Relaxed surfaces of WO3 (P6cc)

Miller indices refer to the conventional cell with roughly a = 10.1 Å, c = 7.7 Å. A slab's termination, or an adsorbate's site, needn't be the most stable one. Unless it was free, the lattice is the bulk crystal's, which may come from another functional.

A (10-10) slab with H2O added as an adsorbate (2 H, 37 O and 12 W atoms), relaxed in r2SCAN with the first 16 atoms held:
51
Lattice="7.5942 0 0 0 10.2176 0 0 0 23.7039" pbc="T T F"
O 7.516 2.919 6.063
O 3.724 7.304 6.063
O 3.738 5.023 7.554
O 7.525 5.202 7.553
W 7.428 3.37 7.685
W 3.641 6.855 7.685
O 5.56 3.268 7.931
O 1.766 6.95 7.927
O 1.862 3.273 7.973
O 5.66 6.959 7.98
W 3.649 3.219 8.379
W 7.455 7.006 8.378
O 3.73 1.412 8.548
O 7.523 1.537 8.503
O 3.718 8.687 8.504
O 7.536 8.813 8.547
O 1.814 0.003 9.733
O 5.61 0.012 9.765
W 7.427 0.279 9.794
W 3.623 9.957 9.766
O 7.511 3.884 9.947
O 3.686 3.744 10.026
O 3.716 6.353 9.951
O 7.491 6.495 10.031
O 7.506 1.278 11.234
O 3.695 1.39 11.17
O 7.571 8.902 11.221
O 3.682 9.003 11.245
W 7.408 4.855 11.405
O 1.804 5.141 11.436
O 5.6 5.096 11.436
W 3.611 5.395 11.419
O 3.733 3.734 12.65
O 7.533 6.53 12.612
O 7.519 3.61 12.696
O 3.708 6.66 12.687
W 3.646 1.925 12.813
W 7.434 8.318 12.867
O 5.628 8.415 13.086
O 1.864 1.879 13.223
O 5.551 1.888 13.285
O 1.783 8.398 13.325
W 7.421 1.786 13.511
W 3.63 8.51 13.478
O 3.734 0.122 13.639
O 7.52 10.186 13.628
O 7.522 2.224 15.142
O 7.362 7.85 15.11
O 3.855 8.059 15.105
H 6.491 8.024 15.495
H 0.416 8.358 15.612

A (10-10) slab with H2O added as an adsorbate (2 H, 37 O and 12 W atoms), relaxed in r2SCAN with the first 16 atoms held:
51
Lattice="7.5942 0 0 0 10.2176 0 0 0 23.7039" pbc="T T F"
O 7.516 2.919 6.063
O 3.724 7.304 6.063
O 3.738 5.023 7.554
O 7.525 5.202 7.553
W 7.428 3.37 7.685
W 3.641 6.855 7.685
O 5.56 3.268 7.931
O 1.766 6.95 7.927
O 1.862 3.273 7.973
O 5.66 6.959 7.98
W 3.649 3.219 8.379
W 7.455 7.006 8.378
O 3.73 1.412 8.548
O 7.523 1.537 8.503
O 3.718 8.687 8.504
O 7.536 8.813 8.547
O 5.601 0.098 9.684
W 7.403 0.285 9.819
W 3.639 9.966 9.757
O 1.82 10.14 9.85
O 7.539 3.877 9.927
O 3.69 6.363 9.926
O 3.662 3.754 10.024
O 7.504 6.503 10.034
O 7.5 1.33 11.221
O 3.677 1.416 11.168
O 3.93 9.031 11.233
O 7.25 8.961 11.299
W 7.392 4.853 11.374
O 5.587 5.084 11.367
W 3.6 5.409 11.396
O 1.791 5.182 11.457
O 3.737 3.774 12.633
O 7.455 6.524 12.595
O 3.769 6.685 12.649
O 7.491 3.632 12.685
O 1.836 8.468 12.741
W 3.638 1.97 12.804
W 7.593 8.277 12.923
O 1.864 1.934 13.226
O 5.519 1.897 13.299
W 3.589 8.545 13.388
W 7.407 1.808 13.509
O 7.539 0.014 13.584
O 3.685 0.131 13.605
O 5.611 8.337 13.599
H 5.771 8.099 14.526
O 0.223 7.976 14.824
O 3.322 8.087 14.998
O 7.511 2.244 15.141
H 0.537 8.66 15.421

A (10-10) slab with H2O added as an adsorbate (2 H, 37 O and 12 W atoms), relaxed in r2SCAN with the first 16 atoms held:
51
Lattice="7.5942 0 0 0 10.2176 0 0 0 23.7039" pbc="T T F"
O 7.516 2.919 6.063
O 3.724 7.304 6.063
O 3.738 5.023 7.554
O 7.525 5.202 7.553
W 7.428 3.37 7.685
W 3.641 6.855 7.685
O 5.56 3.268 7.931
O 1.766 6.95 7.927
O 1.862 3.273 7.973
O 5.66 6.959 7.98
W 3.649 3.219 8.379
W 7.455 7.006 8.378
O 3.73 1.412 8.548
O 7.523 1.537 8.503
O 3.718 8.687 8.504
O 7.536 8.813 8.547
O 1.817 0.022 9.706
W 7.428 0.279 9.795
W 3.617 9.96 9.762
O 5.612 10.215 9.786
O 3.717 6.351 9.944
O 3.687 3.743 10.026
O 7.508 3.887 9.952
O 7.488 6.498 10.032
O 7.508 1.279 11.235
O 3.694 1.391 11.168
O 0.064 8.909 11.217
O 3.63 9.006 11.246
W 7.409 4.86 11.409
O 1.804 5.141 11.432
O 5.6 5.102 11.44
W 3.611 5.394 11.411
O 3.733 3.736 12.648
O 7.538 6.536 12.62
O 7.517 3.613 12.699
O 3.702 6.666 12.671
W 3.646 1.926 12.811
W 7.426 8.327 12.857
O 5.622 8.45 12.946
O 1.863 1.884 13.221
O 5.552 1.888 13.282
O 1.786 8.382 13.408
W 7.422 1.787 13.51
W 3.625 8.514 13.45
O 3.732 0.125 13.627
O 7.525 10.185 13.63
O 4.018 8.05 15.048
O 7.521 2.225 15.141
O 7.117 7.881 15.084
H 6.163 7.886 15.283
H 7.522 8.545 15.654

A (10-10) slab with NH3 added as an adsorbate (3 H, 1 N, 36 O and 12 W atoms), relaxed in r2SCAN with the first 16 atoms held:
52
Lattice="7.5942 0 0 0 10.2176 0 0 0 23.7039" pbc="T T F"
O 7.516 2.919 6.063
O 3.724 7.304 6.063
O 3.738 5.023 7.554
O 7.525 5.202 7.553
W 7.428 3.37 7.685
W 3.641 6.855 7.685
O 5.56 3.268 7.931
O 1.766 6.95 7.927
O 1.862 3.273 7.973
O 5.66 6.959 7.98
W 3.649 3.219 8.379
W 7.455 7.006 8.378
O 3.73 1.412 8.548
O 7.523 1.537 8.503
O 3.718 8.687 8.504
O 7.536 8.813 8.547
O 1.813 0.003 9.739
O 5.606 0.025 9.761
W 7.421 0.282 9.804
W 3.619 9.96 9.761
O 7.512 3.883 9.947
O 3.713 6.353 9.95
O 3.682 3.745 10.026
O 7.491 6.498 10.034
O 7.5 1.294 11.238
O 3.688 1.395 11.171
O 7.543 8.924 11.217
O 3.695 9.009 11.242
W 7.407 4.859 11.399
O 5.598 5.097 11.432
O 1.798 5.151 11.439
W 3.608 5.397 11.419
O 7.518 6.531 12.633
O 7.516 3.619 12.697
O 3.725 3.74 12.653
O 3.711 6.659 12.686
W 3.635 1.928 12.813
W 7.419 8.322 12.873
O 5.612 8.423 13.102
O 1.855 1.884 13.221
O 1.789 8.418 13.245
O 5.545 1.899 13.285
W 7.409 1.792 13.509
W 3.622 8.522 13.465
O 3.731 0.134 13.648
O 7.51 10.193 13.633
O 7.516 2.243 15.138
N 7.46 7.861 15.134
O 3.777 8.048 15.096
H 0.365 6.997 15.321
H 6.521 7.778 15.515
H 0.342 8.612 15.623

A (10-10) slab with NH3 added as an adsorbate (3 H, 1 N, 36 O and 12 W atoms), relaxed in r2SCAN with the first 16 atoms held:
52
Lattice="7.5942 0 0 0 10.2176 0 0 0 23.7039" pbc="T T F"
O 7.516 2.919 6.063
O 3.724 7.304 6.063
O 3.738 5.023 7.554
O 7.525 5.202 7.553
W 7.428 3.37 7.685
W 3.641 6.855 7.685
O 5.56 3.268 7.931
O 1.766 6.95 7.927
O 1.862 3.273 7.973
O 5.66 6.959 7.98
W 3.649 3.219 8.379
W 7.455 7.006 8.378
O 3.73 1.412 8.548
O 7.523 1.537 8.503
O 3.718 8.687 8.504
O 7.536 8.813 8.547
O 5.597 0.111 9.672
W 3.638 9.971 9.749
W 7.398 0.283 9.827
O 1.821 10.145 9.848
O 7.518 3.874 9.934
O 3.686 6.365 9.924
O 3.671 3.754 10.023
O 7.503 6.507 10.038
O 7.492 1.332 11.23
O 3.669 1.423 11.165
O 3.94 9.043 11.229
O 7.24 8.978 11.275
W 7.395 4.856 11.374
O 5.59 5.114 11.383
O 1.784 5.166 11.446
W 3.598 5.414 11.396
O 3.734 3.781 12.642
O 7.486 6.533 12.637
O 3.731 6.687 12.642
O 7.477 3.638 12.688
O 1.835 8.502 12.677
W 3.625 1.975 12.8
W 7.586 8.292 12.918
O 1.843 1.941 13.211
O 5.514 1.899 13.287
W 3.562 8.574 13.36
W 7.397 1.804 13.5
O 5.569 8.348 13.532
O 7.515 0.003 13.6
O 3.668 0.157 13.618
H 5.749 8.112 14.458
N 0.232 8.004 14.886
O 3.281 8.083 14.961
O 7.5 2.253 15.13
H 0.466 7.1 15.276
H 0.402 8.739 15.557

A (10-10) slab with NH3 added as an adsorbate (3 H, 1 N, 36 O and 12 W atoms), relaxed in r2SCAN with the first 16 atoms held:
52
Lattice="7.5942 0 0 0 10.2176 0 0 0 23.7039" pbc="T T F"
O 7.516 2.919 6.063
O 3.724 7.304 6.063
O 3.738 5.023 7.554
O 7.525 5.202 7.553
W 7.428 3.37 7.685
W 3.641 6.855 7.685
O 5.56 3.268 7.931
O 1.766 6.95 7.927
O 1.862 3.273 7.973
O 5.66 6.959 7.98
W 3.649 3.219 8.379
W 7.455 7.006 8.378
O 3.73 1.412 8.548
O 7.523 1.537 8.503
O 3.718 8.687 8.504
O 7.536 8.813 8.547
O 1.815 0.003 9.738
O 5.609 0.023 9.761
W 7.423 0.281 9.802
W 3.621 9.96 9.762
O 7.513 3.882 9.948
O 3.713 6.354 9.949
O 3.683 3.745 10.026
O 7.492 6.498 10.034
O 7.504 1.288 11.238
O 3.69 1.394 11.17
O 7.556 8.92 11.218
O 3.696 9.008 11.241
W 7.41 4.856 11.4
O 1.8 5.147 11.439
O 5.6 5.096 11.432
W 3.611 5.395 11.416
O 7.522 6.527 12.634
O 7.517 3.616 12.698
O 3.73 3.736 12.656
O 3.714 6.657 12.683
W 3.641 1.925 12.813
W 7.421 8.318 12.872
O 5.615 8.422 13.086
O 1.86 1.881 13.219
O 5.549 1.892 13.284
O 1.792 8.409 13.261
W 7.416 1.787 13.506
W 3.625 8.517 13.464
O 3.735 0.13 13.648
O 7.516 10.189 13.632
O 7.523 2.238 15.136
N 7.408 7.865 15.136
O 3.807 8.041 15.091
H 0.33 7.019 15.354
H 6.454 7.754 15.469
H 0.238 8.634 15.643

A (10-10) slab (36 O and 12 W atoms), relaxed in r2SCAN with the first 16 atoms held:
48
Lattice="7.5942 0 0 0 10.2176 0 0 0 23.7039" pbc="T T F"
O 7.516 2.919 6.063
O 3.724 7.304 6.063
O 3.738 5.023 7.554
O 7.525 5.202 7.553
W 7.428 3.37 7.685
W 3.641 6.855 7.685
O 5.56 3.268 7.931
O 1.766 6.95 7.927
O 1.862 3.273 7.973
O 5.66 6.959 7.98
W 3.649 3.219 8.379
W 7.455 7.006 8.378
O 3.73 1.412 8.548
O 7.523 1.537 8.503
O 3.718 8.687 8.504
O 7.536 8.813 8.547
O 5.606 0.025 9.741
W 7.42 0.274 9.773
W 3.622 9.951 9.774
O 1.809 10.195 9.753
O 3.685 3.74 10.028
O 7.52 3.881 9.963
O 3.713 6.344 9.965
O 7.495 6.484 10.027
O 7.512 1.234 11.24
O 3.694 1.376 11.175
O 7.486 8.848 11.175
O 3.721 8.991 11.24
W 7.42 4.841 11.428
O 5.606 5.087 11.449
W 3.623 5.383 11.431
O 1.81 5.133 11.464
O 7.515 3.578 12.699
O 3.74 3.704 12.657
O 7.53 6.52 12.655
O 3.726 6.645 12.702
W 3.653 1.897 12.824
W 7.451 8.328 12.824
O 1.863 1.849 13.223
O 5.661 8.38 13.228
O 5.562 1.841 13.277
O 1.766 8.378 13.272
W 7.432 1.746 13.517
W 3.637 8.479 13.518
O 3.731 0.094 13.65
O 7.534 10.131 13.648
O 7.521 2.196 15.139
O 3.722 8.03 15.14
